Relaxed structures from a DFT study of one CH4 molecule in amorphous SiO2 with one OH group to six Si (modelled as Si36O75H6)

They can include metastable forms, forms that only their symmetry keeps from distorting, and reference structures, such as a clean host or a free molecule. Many lattices were held, and may come from another functional. Learned potentials proposed many of the starting structures, and made any amorphous part.

A cell of the film with one added CH4 (1 C, 10 H, 75 O and 36 Si atoms), relaxed in r2SCAN+rVV10:
122
Lattice="12.0737 -0.1073 0.0112 -0.1102 12.2191 0.2477 0.0128 0.2441 11.6212" pbc="T T T"
O 5.754 4.115 0.299
O 10.648 4.126 0.28
Si 4.185 4.439 0.271
Si 0.031 3.562 0.355
O 7.777 2.489 0.721
Si 11.312 7.556 0.697
O 5.239 8.564 0.653
O 11.94 1.907 0.752
O 2.714 9.239 0.817
Si 7.402 0.93 0.943
Si 7.237 3.995 0.912
O 5.794 0.728 0.992
O 7.838 8.379 0.96
O 10.44 8.786 1.278
O 0.918 4.321 1.506
Si 4.116 9.188 1.618
O 3.566 4.251 1.752
O 3.317 0.648 1.874
H 0.176 5.943 1.872
O 10.336 12.153 1.916
O 11.886 6.734 1.981
Si 8.988 8.748 1.995
Si 4.799 0.024 2.054
Si 11.533 1.049 2.061
O 4.618 10.657 2.066
O 8.022 0.493 2.402
Si 2.17 4.054 2.543
O 7.229 4.45 2.457
O 0.767 0.376 2.558
O 8.629 10.202 2.574
O 3.891 8.268 2.924
Si 9.141 11.684 2.896
Si 2.196 0.963 2.992
H 0.838 7.801 3.12
O 10.944 2.045 3.2
O 2.071 2.571 3.152
O 9.009 7.643 3.176
O 5.345 0.367 3.531
O 2.025 5.136 3.705
O 1.303 8.434 3.7
Si 7.396 3.923 3.975
O 6.351 2.724 4.203
O 8.903 3.396 4.175
Si 2.835 8.309 4.166
O 2.573 0.271 4.386
O 9.719 11.675 4.416
Si 10.355 2.789 4.502
Si 5.782 1.335 4.745
Si 9.583 7.639 4.69
O 10.782 6.576 4.822
O 11.344 4.007 4.895
O 7.079 5.118 4.996
O 10.132 9.122 5.029
O 3.119 7.011 5.099
O 3.147 9.624 5.051
Si 2.352 5.602 5.236
Si 9.643 10.55 5.58
O 6.901 0.579 5.651
O 4.465 1.599 5.656
Si 11.445 5.406 5.711
O 8.393 7.281 5.713
O 5.573 10.462 5.711
Si 3.16 0.65 5.837
O 10.238 1.795 5.777
O 3.3 4.55 5.995
O 0.926 5.797 5.991
O 8.113 10.491 6.075
Si 7.348 6.151 6.205
Si 4.079 10.111 6.256
Si 6.758 11.275 6.442
O 2.003 1.476 6.586
O 5.955 6.844 6.623
H 2.997 4.03 6.749
O 3.492 11.509 6.848
O 10.55 10.881 6.891
O 10.659 5.328 7.121
H 0.419 10.396 7.139
O 4.288 8.927 7.337
Si 10.291 1.919 7.392
O 8.021 5.372 7.467
O 11.842 2.155 7.811
Si 5.417 7.844 7.777
O 1.143 10.463 7.779
H 6.204 2.308 7.903
O 9.401 3.162 7.897
Si 1.314 1.842 7.991
Si 9.424 4.775 8.006
O 9.681 0.582 8.076
O 6.59 11.24 8.072
O 6.751 8.647 8.258
Si 10.036 11.249 8.414
O 2.168 3.104 8.552
C 6.224 2.704 8.92
H 6.189 3.797 8.883
O 4.69 6.942 8.895
Si 7.251 10.024 8.938
O 8.857 10.258 8.898
O 1.413 0.565 8.962
Si 0.822 11.232 9.17
O 2.453 5.622 9.315
H 7.146 2.381 9.407
O 11.283 11.081 9.414
H 5.365 2.325 9.477
O 9.662 5.193 9.539
Si 2.204 4.103 9.817
Si 3.465 6.76 9.912
O 2.721 8.161 10.134
O 1.618 10.539 10.367
O 6.81 9.982 10.511
O 0.767 3.975 10.552
O 6.75 7.337 10.636
O 3.393 3.705 10.858
H 7.189 6.562 11.024
Si 9.727 5.433 11.12
Si 1.89 9.144 11.107
H 7.476 11.727 11.305
O 8.053 0.301 11.365
O 3.959 6.196 11.361
O 10.329 6.898 11.403
O 0.474 8.442 11.422
Si 6.659 8.677 11.516
O 8.218 5.266 11.715

A cell of the film with one added CH4 (1 C, 10 H, 75 O and 36 Si atoms), relaxed in r2SCAN+rVV10:
122
Lattice="12.0737 -0.1073 0.0112 -0.1102 12.2191 0.2477 0.0128 0.2441 11.6212" pbc="T T T"
O 5.604 4.17 0.188
Si 4.03 4.481 0.187
O 10.536 4.184 0.314
Si 12.003 3.527 0.361
O 5.03 8.604 0.546
Si 11.143 7.582 0.553
O 11.947 1.966 0.739
O 7.549 2.496 0.756
O 2.503 9.269 0.762
Si 7.056 4.026 0.868
O 7.617 8.438 0.931
O 5.568 0.783 1.02
Si 7.177 0.935 0.978
O 10.247 8.807 1.107
O 0.806 4.408 1.494
Si 3.92 9.206 1.542
O 10.282 0.038 1.58
O 3.439 4.244 1.674
H 0.048 6.022 1.782
O 3.096 0.633 1.864
O 11.742 6.81 1.857
Si 8.835 8.777 1.897
Si 4.581 0.026 2.047
Si 11.395 1.12 2.003
O 4.431 10.668 2.007
O 7.854 0.497 2.411
O 7.007 4.529 2.4
Si 2.061 4.091 2.507
O 8.536 10.231 2.501
O 0.562 0.416 2.604
O 3.711 8.276 2.844
Si 9.016 11.72 2.828
Si 2.007 0.997 2.996
H 0.691 7.882 3.048
O 10.768 2.176 3.057
O 1.924 2.612 3.123
O 8.891 7.651 3.057
O 5.137 0.344 3.526
O 1.963 5.175 3.67
O 1.146 8.474 3.676
Si 7.215 3.961 3.901
O 6.223 2.707 4.083
O 8.75 3.509 4.065
Si 2.689 8.35 4.114
O 9.644 11.678 4.327
O 2.403 0.318 4.388
Si 10.187 2.867 4.385
Si 9.429 7.637 4.583
Si 5.631 1.351 4.688
O 10.629 6.58 4.743
O 11.196 4.034 4.865
O 9.979 9.114 4.928
O 6.869 5.09 4.984
O 3.031 9.675 4.976
O 2.982 7.072 5.071
Si 2.231 5.654 5.206
Si 9.534 10.55 5.485
O 6.752 0.6 5.591
O 4.33 1.665 5.607
O 10.059 1.795 5.588
O 8.217 7.273 5.579
O 5.479 10.443 5.638
Si 11.304 5.442 5.662
Si 3.047 0.69 5.815
O 0.786 5.841 5.924
O 3.166 4.62 6.004
O 8.009 10.538 5.995
Si 7.188 6.163 6.146
Si 3.976 10.138 6.183
Si 6.64 11.292 6.368
O 1.911 1.5 6.599
O 5.803 6.865 6.57
H 2.825 4.092 6.738
O 10.451 10.825 6.803
O 3.431 11.547 6.785
O 10.533 5.387 7.085
H 0.291 10.534 7.079
Si 10.116 1.923 7.198
O 4.153 8.957 7.272
O 7.894 5.438 7.425
O 11.664 2.166 7.627
O 9.223 3.187 7.657
Si 5.277 7.872 7.72
O 1.024 10.657 7.702
O 9.505 0.565 7.838
Si 1.129 1.91 7.935
Si 9.287 4.783 7.924
O 6.462 11.255 7.996
O 6.623 8.662 8.192
Si 9.89 11.253 8.292
O 1.923 3.218 8.475
O 8.721 10.273 8.821
O 4.553 6.988 8.854
Si 7.115 10.042 8.869
O 1.199 0.689 8.98
Si 0.659 11.341 9.124
O 2.287 5.713 9.245
O 11.116 11.143 9.328
O 9.531 5.065 9.494
Si 2.032 4.198 9.749
H 8.923 1.887 9.832
H 10.612 2.462 9.924
Si 3.314 6.83 9.856
O 2.591 8.246 10.059
O 1.451 10.615 10.306
C 9.845 1.852 10.402
O 6.647 10.002 10.434
H 10.191 0.824 10.487
O 0.622 4.098 10.534
O 6.601 7.356 10.596
O 3.248 3.768 10.746
H 7.054 6.594 10.991
Si 1.716 9.204 11.02
Si 9.595 5.404 11.063
O 3.777 6.248 11.311
O 10.175 6.895 11.268
O 0.295 8.482 11.268
H 7.128 11.719 11.324
O 7.768 0.234 11.427
H 9.648 2.232 11.396
Si 6.474 8.709 11.451
O 8.087 5.246 11.665

A cell of the film with one added CH4 (1 C, 10 H, 75 O and 36 Si atoms), relaxed in r2SCAN+rVV10:
122
Lattice="11.9688 -0.2539 -0.1469 -0.2523 11.9555 0.0988 -0.1467 0.0987 11.6706" pbc="T T T"
Si 11.283 1.569 -0.057
O 4.001 5.596 0.013
O 10.9 9.952 -0.048
O 3.476 0.856 0.059
O 7.77 3.176 0.078
O 5.166 3.313 0.333
Si -0.013 4.628 0.341
Si 8.047 4.777 0.297
Si 4.97 9.155 0.349
O 0.894 1.569 0.38
O 6.613 5.483 0.568
O 4.871 10.77 0.652
Si 5.138 4.847 0.865
H 1.218 7.191 1.215
O 10.552 1.151 1.32
O 8.885 8.805 1.278
O 9.051 5.099 1.532
O 5.376 8.38 1.698
O 11.591 4.25 1.778
C 1.677 7.075 2.197
H 2.599 7.657 2.226
H 6.129 8.641 2.247
H 5.677 0.128 2.284
O 4.793 4.874 2.417
H 1.9 6.026 2.393
Si 10.172 4.537 2.533
Si 10.848 0.176 2.579
O 5.45 1.012 2.605
O 9.519 10.947 2.661
O 0.096 11.721 2.737
Si 9.128 9.385 2.772
O 2.884 0.377 2.921
H 0.976 7.449 2.945
O 9.529 3.226 3.241
Si 4.155 1.176 3.566
H 10.316 7.6 3.555
O 10.279 8.57 3.554
O 7.695 9.371 3.567
Si 1.408 11.477 3.637
O 10.576 5.581 3.732
O 3.884 2.756 3.768
O 1.747 9.881 3.846
Si 4.597 4.224 3.876
O 10.647 1.007 3.985
Si 10.121 2.446 4.533
O 6.063 4.133 4.538
O 3.627 5.252 4.657
O 1.357 0.113 5.015
O 4.395 0.483 5.03
Si 11.469 5.067 5.021
O 1.058 5.567 4.966
O 4.081 9.741 4.973
O 11.251 3.449 5.144
Si 2.555 9.226 5.119
Si 7.567 10.02 5.07
O 6.316 11.027 5.139
H 9.236 11.61 5.108
O 2.56 7.633 5.321
H 6.23 3.811 5.435
Si 2.508 6.018 5.501
O 8.915 10.789 5.501
Si 4.784 11.043 5.633
O 9.037 2.164 5.709
O 7.362 8.827 6.135
O 10.961 5.93 6.287
O 1.904 9.926 6.462
Si 1 11.291 6.519
O 11.446 10.585 6.592
Si 8.594 2.852 7.119
O 6.998 3.142 7.091
O 2.701 5.556 7.055
O 8.485 6.674 7.106
O 4.58 10.897 7.229
O 9.349 4.238 7.315
Si 9.791 5.768 7.393
Si 8.175 8.233 7.39
O 1.753 0.37 7.55
O 1.888 3.075 7.495
O 4.481 3.621 7.543
O 9.612 8.942 7.578
Si 2.999 4.201 7.897
Si 10.52 10.226 7.856
O 5.566 1.222 8.019
O 11.613 1.578 8.057
Si 5.762 2.808 8.096
Si 1.272 1.766 8.219
H 2.306 9.167 8.232
O 9.628 11.504 8.267
O 8.992 1.933 8.39
Si 5.116 11.644 8.549
O 7.302 8.425 8.733
Si 10.257 0.995 8.758
O 10.405 6.138 8.832
O 6.505 10.944 8.992
O 2.75 9.14 9.091
O 11.53 9.926 9.08
O 2.946 4.466 9.487
O 6.118 3.226 9.61
O 1.854 1.763 9.717
Si 6.98 9.616 9.783
O 4.131 11.607 9.834
O 2.085 6.795 10.169
O 10.524 0.858 10.352
Si 9.963 6.323 10.368
Si 2.289 8.372 10.426
O 8.61 5.471 10.642
O 8.306 10.048 10.607
O 9.678 7.861 10.694
Si 2.572 5.39 10.758
O 5.877 9.055 10.805
Si 0.056 10.198 10.759
O 0.851 8.834 11.02
O 1.093 11.397 10.988
Si 1.842 0.953 11.11
O 5.981 1.128 11.244
Si 6.205 2.724 11.154
O 10.991 3.229 11.203
Si 4.663 0.171 11.255
O 11.182 5.839 11.299
O 3.401 8.685 11.549
Si 9.365 9.217 11.492
O 1.41 4.673 11.653

A cell of the film with one added CH4 (1 C, 10 H, 75 O and 36 Si atoms), relaxed in r2SCAN+rVV10:
122
Lattice="11.9688 -0.2539 -0.1469 -0.2523 11.9555 0.0988 -0.1467 0.0987 11.6706" pbc="T T T"
Si 11.331 1.607 -0.055
O 10.842 9.95 -0.025
O 3.49 0.832 0.081
O 7.801 3.146 0.096
O 5.188 3.293 0.317
Si 0.016 4.677 0.334
Si 8.078 4.75 0.278
O 0.942 1.604 0.371
Si 4.963 9.143 0.372
O 6.645 5.456 0.561
O 4.897 10.759 0.666
Si 5.167 4.825 0.852
O 10.607 1.202 1.327
O 8.785 8.902 1.308
O 9.1 5.103 1.486
O 5.404 8.369 1.71
O 11.638 4.325 1.775
H 5.634 0.054 2.272
H 6.13 8.675 2.272
O 4.818 4.832 2.407
Si 10.209 4.583 2.521
Si 10.856 0.213 2.584
O 5.393 0.944 2.564
O 9.446 11.063 2.665
O 0.051 11.647 2.729
H 7.489 6.814 2.779
Si 9.04 9.507 2.791
O 2.851 0.226 2.872
O 9.575 3.271 3.236
Si 4.071 1.118 3.486
H 10.251 7.728 3.541
O 3.701 2.692 3.562
O 10.191 8.694 3.578
O 7.613 9.54 3.594
Si 1.368 11.356 3.609
O 10.588 5.64 3.713
Si 4.513 4.089 3.804
C 7.402 6.499 3.82
O 1.714 9.76 3.821
H 7.435 5.412 3.869
O 10.727 1.068 3.983
H 6.447 6.846 4.223
H 8.208 6.922 4.418
Si 10.18 2.499 4.528
O 5.928 3.76 4.497
O 3.612 5.139 4.637
O 1.066 5.672 4.922
O 4.065 9.814 4.939
O 4.324 0.543 5.001
Si 11.483 5.142 5.003
O 11.294 3.521 5.139
Si 2.582 9.184 5.095
Si 7.524 10.132 5.121
O 1.091 11.955 5.089
O 6.279 11.141 5.242
H 9.178 11.726 5.187
O 2.717 7.594 5.282
H 6.09 3.612 5.437
Si 2.546 5.988 5.472
O 8.889 10.877 5.545
Si 4.721 11.121 5.641
O 9.097 2.206 5.703
O 7.338 8.905 6.153
O 10.965 5.988 6.277
O 1.895 9.836 6.446
Si 1.004 11.212 6.513
O 11.454 10.524 6.634
O 2.707 5.518 7.027
Si 8.637 2.881 7.116
O 7.033 3.127 7.094
O 8.47 6.709 7.051
O 4.464 10.955 7.229
O 9.36 4.285 7.316
Si 9.784 5.822 7.373
Si 8.143 8.256 7.385
O 1.778 0.316 7.513
O 1.959 3.017 7.486
O 4.529 3.638 7.569
O 9.572 8.963 7.62
Si 3.027 4.18 7.892
Si 10.521 10.212 7.904
O 5.579 1.221 8.034
O 11.668 1.562 8.048
Si 5.803 2.803 8.108
Si 1.325 1.711 8.201
H 2.291 9.145 8.292
O 9.663 11.515 8.302
O 9.057 1.964 8.381
Si 5.08 11.644 8.546
O 7.261 8.38 8.731
Si 10.306 1.013 8.762
O 10.371 6.233 8.815
O 6.456 10.889 8.938
O 11.516 9.88 9.132
O 2.676 9.218 9.176
O 2.932 4.471 9.477
O 6.177 3.214 9.619
O 1.905 1.685 9.7
Si 6.931 9.583 9.766
O 4.13 11.608 9.854
O 2.117 6.82 10.166
O 10.568 0.894 10.358
Si 9.946 6.338 10.365
Si 2.259 8.39 10.493
O 8.628 5.421 10.606
O 8.255 10.036 10.585
Si 2.601 5.41 10.749
O 9.597 7.84 10.784
O 5.825 9.029 10.79
Si 0.024 10.176 10.819
Si 1.861 0.924 11.12
O 0.819 8.813 11.116
O 1.06 11.378 11.052
O 6.005 1.107 11.246
Si 6.24 2.7 11.159
O 11.035 3.265 11.207
Si 4.682 0.161 11.273
O 11.201 5.866 11.256
Si 9.296 9.234 11.518
O 3.369 8.688 11.623
O 1.445 4.734 11.678
O 3.901 5.691 11.66

A cell of the film with one added CH4 (1 C, 10 H, 75 O and 36 Si atoms), relaxed in r2SCAN+rVV10:
122
Lattice="11.9688 -0.2539 -0.1469 -0.2523 11.9555 0.0988 -0.1467 0.0987 11.6706" pbc="T T T"
Si 11.272 1.605 -0.065
O 3.466 0.873 0.048
O 7.751 3.201 0.022
O 10.896 9.986 -0.029
O 5.147 3.301 0.321
Si -0.055 4.685 0.349
Si 8.008 4.803 0.252
Si 4.997 9.171 0.341
O 0.888 1.614 0.357
O 6.566 5.495 0.514
O 4.853 10.784 0.642
Si 5.1 4.846 0.816
O 10.557 1.163 1.314
O 8.903 8.805 1.306
O 8.995 5.117 1.5
O 5.462 8.413 1.678
O 11.557 4.336 1.79
H 5.656 0.08 2.244
H 6.202 8.703 2.231
O 4.745 4.891 2.366
Si 10.111 4.575 2.514
Si 10.857 0.195 2.576
O 5.467 0.963 2.591
O 9.53 10.963 2.669
O 0.105 11.737 2.738
Si 9.141 9.402 2.794
O 2.898 0.351 2.909
O 9.503 3.237 3.203
Si 4.171 1.153 3.545
H 10.31 7.617 3.576
O 10.283 8.588 3.588
O 7.705 9.397 3.583
Si 1.418 11.461 3.628
O 3.903 2.735 3.717
O 10.453 5.623 3.727
Si 4.56 4.226 3.82
O 1.753 9.861 3.819
O 10.654 1.039 3.975
Si 10.108 2.478 4.502
O 6.02 4.194 4.503
O 3.535 5.207 4.587
O 0.967 5.69 4.822
O 1.381 0.084 5.016
O 4.403 0.489 5.025
Si 11.403 5.122 4.979
O 4.092 9.753 4.956
O 11.231 3.498 5.101
Si 2.573 9.213 5.088
Si 7.584 10.045 5.087
H 9.247 11.64 5.108
O 6.327 11.043 5.157
O 2.595 7.619 5.261
H 6.194 3.835 5.385
Si 2.433 6.01 5.411
O 8.928 10.823 5.513
Si 4.791 11.049 5.631
O 9.018 2.212 5.674
O 7.39 8.85 6.152
O 10.92 5.938 6.282
O 1.922 9.887 6.444
Si 1.037 11.261 6.52
O 11.482 10.586 6.625
O 2.535 5.489 6.951
Si 8.577 2.854 7.107
O 6.978 3.151 7.081
O 8.451 6.674 7.142
O 4.588 10.892 7.229
O 1.87 3.009 7.437
O 9.335 4.233 7.363
Si 9.767 5.771 7.408
H 5.445 6.371 7.443
Si 8.221 8.255 7.394
O 4.438 3.662 7.515
O 9.699 8.892 7.512
O 1.803 0.324 7.558
Si 2.924 4.184 7.834
H 5.061 8.051 7.902
Si 10.571 10.177 7.882
O 5.498 1.253 7.985
O 11.615 1.501 8.025
Si 5.717 2.837 8.065
Si 1.275 1.716 8.198
C 4.976 7.006 8.201
O 8.985 1.874 8.329
H 3.921 6.765 8.288
H 2.283 9.155 8.29
O 9.649 11.425 8.33
Si 5.104 11.675 8.538
Si 10.251 0.955 8.743
O 10.4 6.169 8.834
O 7.433 8.546 8.764
O 6.517 11.024 8.994
O 11.56 9.836 9.114
H 5.474 6.863 9.161
O 2.671 9.23 9.173
O 2.818 4.488 9.416
O 6.067 3.244 9.584
O 1.85 1.771 9.697
Si 7.012 9.71 9.798
O 4.119 11.618 9.822
O 2.046 6.836 10.152
O 10.51 0.903 10.342
Si 9.933 6.38 10.36
Si 2.278 8.395 10.49
O 8.575 5.527 10.613
Si 2.515 5.409 10.709
O 9.645 7.922 10.677
O 8.287 10.144 10.695
O 5.874 9.11 10.763
Si 0.065 10.193 10.802
O 1.07 11.426 10.981
Si 1.832 0.976 11.099
Si 6.183 2.732 11.123
Si 4.65 0.184 11.241
O 5.972 1.135 11.217
O 10.959 3.272 11.228
O 0.876 8.861 11.166
O 11.136 5.894 11.31
Si 9.356 9.262 11.518
O 3.828 5.67 11.602
O 3.436 8.643 11.582
O 1.368 4.737 11.656

A cell of the film with one added CH4 (1 C, 10 H, 75 O and 36 Si atoms), relaxed in r2SCAN+rVV10:
122
Lattice="11.9688 -0.2539 -0.1469 -0.2523 11.9555 0.0988 -0.1467 0.0987 11.6706" pbc="T T T"
Si 11.285 1.684 -0.064
O 3.503 1.056 -0.006
O 1.592 4.587 0.034
O 4.027 5.652 0.038
O 10.931 10.048 -0.017
O 7.803 3.219 0.063
O 5.19 3.339 0.243
Si 8.083 4.82 0.3
O 4.596 10.738 0.345
O 0.896 1.7 0.38
Si 0.015 4.716 0.368
O 6.633 5.5 0.588
Si 5.17 4.831 0.847
H 4.036 7.345 0.882
O 4.21 8.281 1.068
O 10.559 1.259 1.313
O 9.017 8.846 1.37
O 9.074 5.158 1.541
O 11.633 4.365 1.808
O 4.762 4.813 2.378
Si 10.911 0.294 2.566
O 5.5 1.184 2.606
Si 10.206 4.642 2.556
H 6.13 0.463 2.725
O 9.596 11.057 2.686
O 0.156 11.838 2.662
Si 9.305 9.472 2.836
O 2.962 0.422 2.868
H 6.513 6.966 3.005
O 9.577 3.325 3.262
H 5.768 8.547 3.307
H 4.789 7.09 3.44
Si 4.187 1.247 3.558
C 5.779 7.505 3.608
H 10.59 7.773 3.588
O 10.556 8.742 3.553
Si 1.459 11.547 3.56
O 10.606 5.692 3.749
O 7.956 9.419 3.722
O 3.807 2.801 3.792
O 1.792 9.948 3.772
Si 4.575 4.24 3.871
O 10.735 1.125 3.98
Si 10.194 2.554 4.545
O 6.053 4.117 4.495
O 3.645 5.309 4.641
H 6.044 7.418 4.663
O 1.375 0.203 4.925
O 1.107 5.7 4.942
O 4.135 9.826 4.913
O 4.455 0.542 5.007
Si 11.523 5.188 5.027
Si 2.612 9.317 5.047
O 6.384 11.108 5.034
O 11.319 3.568 5.15
Si 7.694 10.163 5.133
H 9.381 11.74 5.117
O 2.627 7.727 5.292
H 6.257 3.903 5.417
Si 2.56 6.112 5.502
O 8.966 11.022 5.612
Si 4.867 11.101 5.579
O 9.106 2.28 5.717
O 11.046 6.059 6.3
O 7.434 9.061 6.281
O 1.971 10.08 6.368
Si 1.035 11.422 6.447
O 11.496 10.705 6.59
O 2.786 5.625 7.047
Si 8.648 3.004 7.105
O 7.058 3.343 7.061
O 8.579 6.833 7.096
O 4.703 10.935 7.181
O 9.42 4.379 7.289
Si 9.869 5.906 7.397
O 1.796 0.514 7.46
O 1.89 3.192 7.51
O 4.505 3.618 7.549
Si 8.273 8.376 7.466
H 1.851 9.108 7.742
O 9.719 9.066 7.671
O 5.822 1.265 7.836
Si 3.048 4.266 7.899
Si 10.57 10.403 7.873
O 11.606 1.676 7.994
Si 5.847 2.857 8.035
Si 1.263 1.861 8.183
O 9.603 11.643 8.244
O 9.008 2.093 8.395
O 1.598 8.407 8.367
Si 5.209 11.748 8.476
Si 10.258 1.125 8.737
O 7.405 8.491 8.818
O 10.449 6.238 8.859
O 11.585 10.281 9.121
O 6.483 10.975 9.097
O 3.014 4.524 9.499
O 6.18 3.196 9.573
O 1.777 1.803 9.698
O 4.11 11.921 9.653
Si 1.977 8.334 9.916
Si 7.004 9.652 9.871
O 10.545 0.986 10.329
O 2.009 6.779 10.273
O 3.382 9.073 10.253
Si 10.005 6.413 10.396
O 8.656 5.541 10.663
O 9.707 7.946 10.729
O 8.297 10.114 10.729
Si 2.585 5.402 10.785
Si 0.085 10.34 10.792
O 0.824 8.921 10.901
O 5.901 9.015 10.852
Si 4.618 0.287 11.142
Si 1.842 1.064 11.126
Si 6.259 2.727 11.123
O 1.173 11.468 11.142
O 10.98 3.349 11.225
O 6.012 1.134 11.26
O 11.237 5.937 11.322
Si 4.432 9.299 11.474
Si 9.407 9.288 11.56

A cell of the film with one added CH4 (1 C, 10 H, 75 O and 36 Si atoms), relaxed in r2SCAN+rVV10:
122
Lattice="11.9688 -0.2539 -0.1469 -0.2523 11.9555 0.0988 -0.1467 0.0987 11.6706" pbc="T T T"
O 3.445 1.011 -0.018
Si 11.226 1.57 0.032
Si 9.497 9.045 0.018
O 10.849 9.952 0.023
O 7.77 3.103 0.121
O 1.573 4.46 0.073
O 3.992 5.567 0.082
O 4.375 10.641 0.126
O 5.164 3.269 0.322
Si 8.082 4.703 0.343
Si 0.003 4.599 0.446
O 0.837 1.596 0.492
O 6.638 5.42 0.584
H 3.841 7.263 0.799
Si 5.168 4.778 0.887
O 3.904 8.224 0.923
O 10.496 1.092 1.395
H 6.332 9.422 1.378
O 9.083 8.673 1.532
O 9.069 5.033 1.593
O 11.641 4.26 1.891
C 6.052 9.882 2.321
H 5.048 10.293 2.255
H 5.954 0.333 2.405
O 4.825 4.822 2.437
H 6.788 10.657 2.548
O 5.502 1.172 2.569
Si 10.203 4.538 2.621
Si 10.895 0.167 2.668
O 0.161 11.758 2.759
O 2.959 0.406 2.94
O 9.622 10.889 2.851
Si 9.455 9.28 2.99
H 6.068 9.125 3.097
O 9.575 3.223 3.33
Si 4.238 1.201 3.58
H 10.856 7.658 3.63
O 10.818 8.624 3.559
Si 1.483 11.493 3.642
O 10.613 5.588 3.816
O 1.851 9.902 3.845
O 3.912 2.763 3.871
Si 4.639 4.227 3.926
O 8.218 9.079 4.011
O 10.71 1.018 4.069
Si 10.18 2.458 4.622
O 6.115 4.152 4.564
O 3.691 5.299 4.673
O 1.397 0.123 5.018
O 4.569 0.424 4.978
O 1.123 5.585 4.993
O 4.178 9.692 4.984
Si 11.536 5.08 5.09
Si 2.637 9.238 5.125
O 6.477 10.911 5.051
O 11.321 3.462 5.215
H 9.427 11.611 5.234
Si 7.787 9.992 5.279
O 2.603 7.647 5.376
H 6.31 3.914 5.482
Si 2.57 6.026 5.555
Si 4.957 10.98 5.576
O 9.084 2.217 5.794
O 9.002 10.925 5.766
O 11.072 5.957 6.365
O 1.987 9.985 6.45
O 7.43 8.975 6.475
Si 1.042 11.323 6.53
O 11.5 10.6 6.662
O 2.802 5.495 7.088
Si 8.651 2.939 7.19
O 7.075 3.355 7.156
O 8.612 6.723 7.207
O 4.79 10.872 7.181
O 9.487 4.273 7.403
O 1.778 0.42 7.546
Si 9.917 5.808 7.487
O 1.855 3.086 7.59
O 4.486 3.451 7.591
Si 8.3 8.255 7.614
H 1.62 8.872 7.71
O 6 1.18 7.832
O 9.746 8.955 7.798
Si 3.044 4.135 7.949
Si 10.567 10.319 7.949
O 11.546 1.567 8.018
Si 5.869 2.766 8.083
Si 1.202 1.76 8.247
O 1.296 8.211 8.347
O 9.566 11.528 8.338
O 8.966 1.992 8.466
Si 5.27 11.693 8.472
Si 10.217 1.024 8.805
O 10.498 6.159 8.946
O 7.436 8.352 8.966
O 11.6 10.265 9.189
O 6.441 10.851 9.208
O 4.344 0.05 9.446
O 3.024 4.411 9.548
O 6.124 3.088 9.639
O 1.628 1.696 9.784
Si 1.805 8.182 9.866
O 3.216 8.972 10.05
Si 6.918 9.503 9.976
O 1.945 6.647 10.288
O 10.512 0.898 10.398
Si 10.011 6.302 10.475
O 8.678 5.396 10.705
Si 2.557 5.288 10.822
O 9.664 7.821 10.831
O 5.707 8.837 10.799
O 0.727 8.796 10.922
Si 0.033 10.245 10.867
O 8.134 9.924 10.963
Si 4.528 0.247 11.057
Si 1.759 0.964 11.209
Si 6.212 2.63 11.193
O 5.939 1.035 11.317
O 10.927 3.24 11.338
Si 4.212 9.192 11.318
O 1.125 11.353 11.282
O 11.235 5.829 11.412
